Relaxed structures from a DFT study of BC adsorbed on Ru(0001)

They can include metastable forms and reference structures, such as a clean host or a free molecule. Learned potentials proposed many of the starting structures, and made any amorphous part.

A slab (BCRu64), relaxed in rev-vdW-DF2 with the first 32 atoms held:
66
Lattice="10.8425 0 0 -5.4212 9.3898 0 0 0 20" pbc="T T F"
Ru 0 1.565 6
Ru 2.711 1.565 6
Ru 5.421 1.565 6
Ru 8.132 1.565 6
Ru -1.355 3.912 6
Ru 1.355 3.912 6
Ru 4.066 3.912 6
Ru 6.777 3.912 6
Ru -2.711 6.26 6
Ru 0 6.26 6
Ru 2.711 6.26 6
Ru 5.421 6.26 6
Ru -4.066 8.607 6
Ru -1.355 8.607 6
Ru 1.355 8.607 6
Ru 4.066 8.607 6
Ru 1.355 0.783 8.138
Ru 4.066 0.783 8.138
Ru 6.777 0.783 8.138
Ru 9.487 0.783 8.138
Ru 0 3.13 8.138
Ru 2.711 3.13 8.138
Ru 5.421 3.13 8.138
Ru 8.132 3.13 8.138
Ru -1.355 5.477 8.138
Ru 1.355 5.477 8.138
Ru 4.066 5.477 8.138
Ru 6.777 5.477 8.138
Ru -2.711 7.825 8.138
Ru 0 7.825 8.138
Ru 2.711 7.825 8.138
Ru 5.421 7.825 8.138
Ru 1.362 3.919 10.235
Ru -4.06 8.597 10.242
Ru 0.01 1.563 10.288
Ru 2.712 1.563 10.292
Ru 5.429 1.564 10.269
Ru 8.137 1.564 10.269
Ru -1.359 3.924 10.256
Ru 4.081 3.926 10.257
Ru 6.785 3.906 10.267
Ru 0.021 6.249 10.283
Ru -2.711 6.264 10.274
Ru 2.703 6.252 10.28
Ru 5.436 6.266 10.274
Ru -1.353 8.603 10.274
Ru 1.361 8.602 10.268
Ru 4.076 8.602 10.272
Ru 4.091 0.761 12.341
Ru 6.78 0.776 12.325
Ru 9.462 0.757 12.339
Ru 5.421 3.139 12.33
Ru 8.139 3.135 12.331
Ru -1.397 5.51 12.325
Ru 4.117 5.514 12.324
Ru 6.776 5.465 12.328
Ru -2.706 7.848 12.328
Ru 0.014 7.806 12.336
Ru 2.702 7.809 12.339
Ru 5.427 7.845 12.329
Ru 1.36 0.794 12.439
Ru -0.145 3.091 12.388
Ru 2.858 3.096 12.387
Ru 1.356 5.524 12.446
C 1.359 3.895 13.561
B 1.358 2.384 13.751

A slab (BCRu64), relaxed in rev-vdW-DF2 with the first 32 atoms held:
66
Lattice="10.8425 0 0 -5.4212 9.3898 0 0 0 20" pbc="T T F"
Ru 0 1.565 6
Ru 2.711 1.565 6
Ru 5.421 1.565 6
Ru 8.132 1.565 6
Ru -1.355 3.912 6
Ru 1.355 3.912 6
Ru 4.066 3.912 6
Ru 6.777 3.912 6
Ru -2.711 6.26 6
Ru 0 6.26 6
Ru 2.711 6.26 6
Ru 5.421 6.26 6
Ru -4.066 8.607 6
Ru -1.355 8.607 6
Ru 1.355 8.607 6
Ru 4.066 8.607 6
Ru 1.355 0.783 8.138
Ru 4.066 0.783 8.138
Ru 6.777 0.783 8.138
Ru 9.487 0.783 8.138
Ru 0 3.13 8.138
Ru 2.711 3.13 8.138
Ru 5.421 3.13 8.138
Ru 8.132 3.13 8.138
Ru -1.355 5.477 8.138
Ru 1.355 5.477 8.138
Ru 4.066 5.477 8.138
Ru 6.777 5.477 8.138
Ru -2.711 7.825 8.138
Ru 0 7.825 8.138
Ru 2.711 7.825 8.138
Ru 5.421 7.825 8.138
Ru 0.007 1.565 10.267
Ru 2.717 1.565 10.269
Ru 5.431 1.557 10.277
Ru 8.134 1.558 10.28
Ru -1.341 3.926 10.26
Ru 1.363 3.907 10.264
Ru 4.063 3.925 10.26
Ru 6.784 3.919 10.252
Ru 5.437 6.248 10.275
Ru -2.713 6.251 10.272
Ru 0.014 6.266 10.277
Ru 2.711 6.263 10.276
Ru -4.059 8.601 10.267
Ru -1.344 8.602 10.268
Ru 1.361 8.602 10.251
Ru 4.067 8.603 10.271
Ru 4.025 0.745 12.335
Ru 1.358 0.777 12.322
Ru 9.527 0.751 12.336
Ru -0.003 3.138 12.328
Ru 2.719 3.135 12.329
Ru -1.322 5.503 12.326
Ru 1.355 5.468 12.33
Ru 4.041 5.499 12.329
Ru -2.717 7.812 12.336
Ru 5.431 7.81 12.333
Ru 0.009 7.85 12.329
Ru 2.71 7.853 12.327
Ru 5.269 3.087 12.399
Ru 8.289 3.095 12.398
Ru 6.778 5.546 12.43
Ru 6.782 0.823 12.46
C 6.78 2.397 13.65
B 6.78 3.915 13.684
